Relaxed surfaces of Ba2Sc2O5 (Cmmm)

Miller indices refer to the conventional cell with roughly a = 8.4 Å, b = 8.4 Å, c = 4.0 Å. A slab's termination, or an adsorbate's site, needn't be the most stable one. Unless it was free, the lattice is the bulk crystal's, which may come from another functional.

A (110) slab (12 Ba, 30 O and 12 Sc atoms), relaxed in r2SCAN:
54
Lattice="5.9644 0 0 0 7.9091 0 0 0 33.691" pbc="T T F"
O 2.431 0 8.33
O 4.598 2.048 9.035
O 4.598 5.861 9.035
Sc 4.113 0 9.271
Ba 1.281 1.875 9.423
Ba 1.281 6.034 9.423
Sc 4.414 3.955 9.632
O 2.749 3.955 10.696
O 0.046 0 10.82
O 3.03 0 11.002
O 5.777 3.955 11.045
Sc 1.562 0 12.3
Sc 1.555 3.955 12.293
Ba 4.419 1.918 12.357
Ba 4.419 5.991 12.357
O 1.128 1.984 12.715
O 1.128 5.925 12.715
O 3.035 3.955 13.781
O 2.933 0 13.947
O 4.846 1.964 15.004
O 4.846 5.945 15.004
Ba 1.531 1.965 15.374
Sc 4.428 3.955 15.403
Ba 1.531 5.944 15.374
Sc 4.413 0 15.463
O 0.034 3.955 16.831
O 3.013 3.955 16.787
O 0.06 0 16.859
O 3.045 0 16.904
Sc 1.646 3.955 18.228
Sc 1.63 0 18.288
Ba 4.527 1.989 18.317
Ba 4.527 5.92 18.317
O 1.213 1.99 18.687
O 1.213 5.919 18.687
O 3.125 3.955 19.744
O 3.023 0 19.91
O 4.931 1.971 20.976
O 4.931 5.938 20.976
Ba 1.639 2.037 21.334
Ba 1.639 5.873 21.334
Sc 4.503 0 21.398
Sc 4.497 3.955 21.391
O 0.281 0 22.646
O 3.028 3.955 22.689
O 0.048 3.955 22.871
O 3.309 0 22.995
Sc 1.644 0 24.059
Ba 4.777 2.08 24.268
Ba 4.777 5.829 24.268
Sc 1.945 3.955 24.42
O 1.46 1.907 24.656
O 1.46 6.002 24.656
O 3.628 3.955 25.361

A (110) slab (6 Ba, 15 O and 6 Sc atoms), relaxed in r2SCAN with the first 13 atoms held:
27
Lattice="3.9546 0 0 0 5.9644 0 0 0 32.556" pbc="T T F"
Sc 0 1.544 12.295
Ba 1.977 4.429 12.353
O 1.977 1.117 12.729
O 0 2.982 13.864
O 1.977 4.847 14.999
Ba 1.977 1.535 15.375
Sc 0 4.421 15.432
O 0 0.047 16.845
O 0 3.029 16.845
Sc 0 1.638 18.259
Ba 1.977 4.523 18.316
O 1.977 1.211 18.692
O 0 3.076 19.827
O 0 2.645 8.298
Ba 1.977 1.424 9.212
O 1.977 4.715 9.172
Sc 0 4.274 9.453
O 0 5.921 10.946
O 0 3.006 11.018
Ba 1.977 1.62 21.227
O 1.977 4.882 21.157
Sc 0 4.443 21.339
O 0 0.16 22.879
O 0 3.209 22.939
Ba 1.977 4.735 24.074
Sc 0 1.645 24.161
O 1.977 1.592 24.655

A (130) slab (16 Ba, 40 O and 16 Sc atoms), relaxed in r2SCAN:
72
Lattice="7.9091 0 0 0 13.2525 0 0 0 26.536" pbc="T T F"
O 0 0.585 8.387
O 1.965 6.459 8.361
O 5.944 6.459 8.361
Ba 1.913 12.352 8.608
Ba 5.996 12.352 8.608
Sc 0 5.861 8.708
Sc 3.955 5.951 8.74
O 0 3.99 9.264
O 3.955 10.582 9.316
O 0 10.658 9.279
O 3.955 4.118 9.375
Sc 0 2.018 9.705
Ba 1.983 8.66 9.877
Ba 5.926 8.66 9.877
O 2.143 1.452 9.99
O 5.766 1.452 9.99
Sc 3.955 2.273 10.043
O 3.955 6.779 10.534
O 0 6.621 10.562
O 1.97 11.719 11.119
O 5.939 11.719 11.119
Ba 1.929 4.612 11.202
Ba 5.981 4.612 11.202
Sc 0 11.153 11.306
Sc 3.955 11.16 11.287
O 0 2.577 11.881
O 0 9.254 11.91
O 3.955 2.749 11.972
O 3.955 9.297 11.958
Sc 0 7.396 12.542
Ba 1.966 0.66 12.59
Ba 5.943 0.66 12.59
Sc 3.955 7.452 12.607
O 1.991 6.836 12.735
O 5.918 6.836 12.735
O 0 11.937 13.268
O 3.955 11.969 13.268
O 1.964 3.817 13.801
O 5.945 3.817 13.801
Sc 0 3.2 13.929
Ba 1.988 9.993 13.946
Ba 5.921 9.993 13.946
Sc 3.955 3.256 13.994
O 0 1.355 14.578
O 3.955 1.398 14.626
O 0 7.904 14.564
O 3.955 8.076 14.655
Sc 0 12.745 15.249
Sc 3.955 12.753 15.23
Ba 2.026 6.041 15.334
Ba 5.883 6.041 15.334
O 1.985 12.186 15.417
O 5.924 12.186 15.417
O 0 3.873 16.002
O 3.955 4.032 15.974
Sc 0 8.38 16.493
O 1.812 9.2 16.546
O 6.097 9.2 16.546
Ba 1.971 1.993 16.659
Ba 5.938 1.993 16.659
Sc 3.955 8.634 16.831
O 0 0.071 17.22
O 0 6.534 17.161
O 3.955 6.662 17.272
O 3.955 13.248 17.257
Sc 0 4.702 17.796
Sc 3.955 4.792 17.828
Ba 2.042 11.553 17.928
Ba 5.868 11.553 17.928
O 3.955 10.068 18.149
O 1.99 4.194 18.175
O 5.92 4.194 18.175

A (001) slab (6 Ba, 15 O and 6 Sc atoms), relaxed in r2SCAN:
27
Lattice="5.9644 0 0 -0.0939 5.9637 0 0 0 27.6637" pbc="T T F"
Ba 1.487 4.407 8.185
O -0.051 5.922 9.332
O 0.002 3.044 9.642
O 2.827 5.914 9.642
O 2.883 3.033 9.816
Sc 1.414 1.433 9.916
Sc 4.46 4.527 9.916
Ba 4.411 1.529 11.581
O 1.199 1.228 11.842
O 4.662 4.746 11.842
Ba 1.45 4.444 11.85
O 2.982 0 13.832
Sc 1.568 1.593 13.832
O -0.047 2.982 13.832
O 2.935 2.982 13.832
Sc 4.303 4.371 13.832
O 1.209 1.218 15.822
Ba 4.421 1.52 15.814
O 4.672 4.736 15.822
Ba 1.459 4.435 16.082
Sc 1.41 1.436 17.748
Sc 4.457 4.531 17.747
O 2.988 2.931 17.848
O 3.044 0.05 18.021
O 5.869 2.92 18.021
O 5.922 0.042 18.332
Ba 4.383 1.556 19.479

A (010) slab (6 Ba, 15 O and 6 Sc atoms), relaxed in r2SCAN with the first 9 atoms held:
27
Lattice="3.9546 0 0 0 8.3682 0 0 0 26.4551" pbc="T T F"
Ba 1.977 0 12.208
O 0 2.092 12.179
Ba 1.977 4.184 12.151
O 0 6.276 12.179
O 0 0 14.305
Sc 0 1.983 14.305
O 1.977 2.591 14.305
O 1.977 5.777 14.305
Sc 0 6.385 14.305
Ba 1.977 0 7.904
O 0 2.025 7.967
Ba 1.977 4.184 7.999
O 0 6.344 7.967
O 1.977 1.575 10.041
Sc 0 2.177 10.024
O 0 4.184 9.977
Sc 0 6.192 10.024
O 1.977 6.793 10.041
O 0 2.049 16.438
O 0 6.319 16.438
Ba 1.977 0 16.494
Ba 1.977 4.184 16.5
Sc 0 2.244 18.439
O 0 4.184 18.405
Sc 0 6.124 18.439
O 1.977 1.706 18.584
O 1.977 6.663 18.584

A (310) slab (16 Ba, 40 O and 16 Sc atoms), relaxed in r2SCAN:
72
Lattice="7.9091 0 0 0 13.4206 0 0 0 26.4015" pbc="T T F"
Sc 3.955 1.059 8.272
O 2.137 0.262 8.406
O 5.772 0.262 8.406
Sc 0 0.748 8.718
Ba 1.989 7.432 8.935
Ba 5.92 7.432 8.935
O 0 2.536 9.349
O 3.955 9.348 9.276
O 0 9.427 9.299
O 1.998 4.891 9.353
O 5.911 4.891 9.353
O 3.955 2.477 9.482
Sc 0 4.57 9.828
Sc 3.955 4.588 9.95
Ba 1.937 11.339 10.02
Ba 5.972 11.339 10.02
O 0 6.704 10.433
O 0 13.215 10.365
O 3.955 6.685 10.511
Sc 0 8.794 11.145
Sc 3.955 8.82 11.143
Ba 1.967 1.976 11.293
Ba 5.942 1.976 11.293
O 1.98 8.536 11.634
O 5.929 8.536 11.634
O 0 4.068 11.761
O 3.955 4.042 11.87
O 3.955 10.74 11.915
O 0 10.679 11.983
O 2.043 12.856 12.221
O 5.866 12.856 12.221
Ba 2 5.959 12.507
Ba 5.909 5.959 12.507
Sc 0 12.779 12.51
Sc 3.955 12.714 12.764
O 0 1.374 13.191
O 3.955 1.361 13.21
Sc 0 3.44 13.637
Sc 3.955 3.376 13.892
Ba 1.954 10.196 13.894
Ba 5.955 10.196 13.894
O 1.911 3.299 14.181
O 5.998 3.299 14.181
O 3.955 5.476 14.419
O 0 5.414 14.486
O 0 12.113 14.531
O 3.955 12.087 14.641
O 1.975 7.619 14.767
O 5.934 7.619 14.767
Ba 1.988 0.758 15.108
Ba 5.922 0.758 15.108
Sc 0 7.335 15.258
Sc 3.955 7.36 15.257
O 0 9.47 15.89
O 3.955 2.94 16.037
O 3.955 9.451 15.969
Ba 2.017 4.816 16.382
Ba 5.892 4.816 16.382
Sc 0 11.566 16.452
Sc 3.955 11.585 16.573
O 0 0.257 16.92
O 1.956 11.264 17.048
O 5.953 11.264 17.048
O 3.955 0.198 17.052
O 3.955 6.728 17.102
O 0 6.807 17.126
Ba 1.965 8.723 17.467
Ba 5.944 8.723 17.467
Sc 3.955 1.986 17.684
O 1.818 2.472 17.996
O 6.091 2.472 17.996
Sc 0 1.675 18.13

A (201) slab (16 Ba, 40 O and 16 Sc atoms), relaxed in r2SCAN with the first 30 atoms held:
72
Lattice="7.1563 0 0 2.9423 13.6782 0 0 0 27.2961" pbc="T T F"
Sc 3.684 2.563 12.136
Sc 8.734 9.402 12.136
O 2.486 0.807 12.211
Ba 7.343 2.54 12.211
O 5.01 4.226 12.211
Ba 2.677 5.913 12.211
O 7.535 7.646 12.211
Ba 5.236 9.379 12.211
O 2.903 11.065 12.211
Ba 7.727 12.752 12.211
Sc 6.336 5.889 12.286
Sc 4.229 12.728 12.286
O 6.995 0.119 13.305
O 4.888 6.958 13.305
O 7.496 5.033 13.648
O 5.389 11.872 13.648
O 2.947 3.108 13.991
O 7.996 9.947 13.991
Sc 1.499 4.177 15.01
Sc 6.548 11.016 15.01
Ba 2.599 0.687 15.085
O 7.457 2.42 15.085
Ba 5.158 4.153 15.085
O 2.825 5.84 15.085
Ba 7.648 7.526 15.085
O 5.35 9.259 15.085
Ba 3.051 10.992 15.085
O 7.874 12.679 15.085
Sc 6.258 0.663 15.16
Sc 4.151 7.503 15.16
O 4.507 1.947 8.369
O 2.64 6.06 8.938
O 5.175 9.333 8.911
O 7.674 12.58 9.041
O 7.422 2.64 9.104
Sc 5.868 0.941 9.336
Ba 2.485 0.833 9.442
Ba 5.056 4.133 9.426
Sc 1.466 4.241 9.392
Sc 3.961 7.659 9.426
Sc 6.443 11.029 9.394
Ba 2.862 11.198 9.546
Ba 7.533 7.586 9.566
O 3.11 13.481 10.285
O 5.273 6.732 10.402
O 7.475 5.159 10.614
O 7.66 10.092 10.626
O 2.657 3.431 10.686
O 5.302 11.83 10.667
O 2.905 8.422 10.906
O 5.09 1.521 11.114
O 4.852 1.705 16.182
O 2.823 8.483 16.39
O 7.582 5.075 16.629
O 3.072 13.474 16.61
O 5.224 6.813 16.67
O 5.41 11.746 16.682
O 7.612 10.173 16.894
O 2.619 3.424 17.012
Ba 5.351 9.319 17.73
Ba 2.866 5.707 17.751
Ba 7.457 2.394 17.854
Sc 6.441 5.876 17.902
Sc 8.924 9.246 17.87
Sc 4.262 12.664 17.904
Ba 7.828 12.772 17.87
Sc 4.074 2.286 17.96
O 2.521 0.586 18.192
O 5.21 4.325 18.255
O 7.71 7.572 18.385
O 3.088 10.845 18.358
O 5.435 1.279 18.927

A (010) slab (12 Ba, 30 O and 12 Sc atoms), relaxed in r2SCAN:
54
Lattice="3.9546 0 0 0 16.7365 0 0 0 28.5516" pbc="T T F"
O 1.977 1.6 7.829
O 1.977 6.821 7.889
Sc 0 2.237 8.017
O 0 4.213 8.064
Sc 0 6.184 8.065
Ba 1.977 16.612 9.937
O 0 2.002 9.969
Ba 1.977 4.199 9.987
O 0 6.376 10.031
Ba 1.977 8.512 10.009
Ba 1.977 12.552 9.998
O 0 10.565 10.127
O 0 14.492 10.066
Sc 0 1.932 12.128
O 1.977 2.561 12.074
O 1.977 5.798 12.136
Sc 0 14.701 12.106
O 0 16.698 12.056
Sc 0 6.429 12.189
O 0 8.404 12.159
Sc 0 10.409 12.163
O 1.977 11.001 12.219
O 1.977 14.106 12.159
O 0 2.089 14.195
Ba 1.977 16.67 14.205
Ba 1.977 4.114 14.27
O 0 6.276 14.276
Ba 1.977 8.438 14.281
Ba 1.977 12.619 14.347
O 0 14.644 14.276
O 0 10.463 14.356
O 1.977 1.551 16.333
Sc 0 2.144 16.389
O 0 4.148 16.393
Sc 0 6.123 16.363
O 1.977 6.754 16.415
Sc 0 10.62 16.424
Sc 0 14.588 16.446
O 1.977 15.183 16.393
O 1.977 9.991 16.478
O 0 12.591 16.496
O 0 1.987 18.425
Ba 1.977 4.04 18.542
O 0 6.176 18.521
O 0 14.797 18.485
Ba 1.977 0.001 18.553
Ba 1.977 8.353 18.564
O 0 10.55 18.582
Ba 1.977 12.677 18.615
Sc 0 6.368 20.486
O 0 8.339 20.488
Sc 0 10.315 20.535
O 1.977 5.732 20.662
O 1.977 10.952 20.722
